Relaxed point defects in Lu2AgGa (Fm-3m)

Each is one defect in a periodic cell, named by the atoms that it adds and removes. Nearby atoms may have rearranged, and its site needn't be the most stable one. Unless it was free, the lattice is the bulk crystal's, which may come from another functional.

One Ga vacancy (Ag12Ga11Lu24), relaxed in r2SCAN:
47
Lattice="0 7.0203 -7.0203 0 -7.0203 -7.0203 -10.5304 0 10.5304" pbc="T T T"
Ga 0 -0.009 -10.528
Lu -1.771 -1.756 -8.781
Lu -1.74 1.756 -8.769
Ga -0.02 -3.51 -7.028
Ga -3.51 0.009 -7.022
Ag -3.506 3.51 -7.023
Lu -1.755 -5.272 -5.265
Lu -5.282 -1.782 -5.285
Lu -1.755 -1.748 -5.265
Lu -5.273 1.756 -5.268
Lu -1.755 1.762 -5.265
Lu -1.755 5.259 -5.265
Ga -3.491 -3.51 -3.503
Ag -10.515 0.002 -3.511
Ga -7.02 0 -3.51
Ag -3.526 -0.002 -3.51
Ga 0 0.009 -3.508
Ag -7.016 3.51 -3.506
Ga -3.518 3.51 -3.517
Ag -0.005 3.51 -3.507
Lu -5.267 -5.26 -1.758
Lu -8.768 -1.756 -1.752
Lu -5.267 -1.76 -1.758
Lu -1.771 1.756 -1.761
Lu -1.74 -1.756 -1.749
Lu -8.759 1.782 -1.735
Lu -5.291 1.778 -1.73
Lu -5.291 5.242 -1.73
Ga -7.02 -3.51 0
Ag -7.02 0.005 0
Ga -3.51 -0.009 -0.002
Ag -3.513 3.51 0.001
Ag -7.02 7.015 0
Lu -8.749 1.778 1.73
Lu -5.282 1.782 1.735
Lu -8.749 5.242 1.73
Lu -8.773 -5.26 1.758
Lu -8.773 -1.76 1.758
Lu -5.273 -1.756 1.752
Ag -10.515 -0.002 3.51
Ga -7.02 0 3.51
Ag -3.526 0.002 3.511
Ga -10.523 3.51 3.517
Ag -7.024 3.51 3.506
Lu -8.759 -1.782 5.285
Lu -8.768 1.756 5.268
Ag -10.528 -3.51 7.019
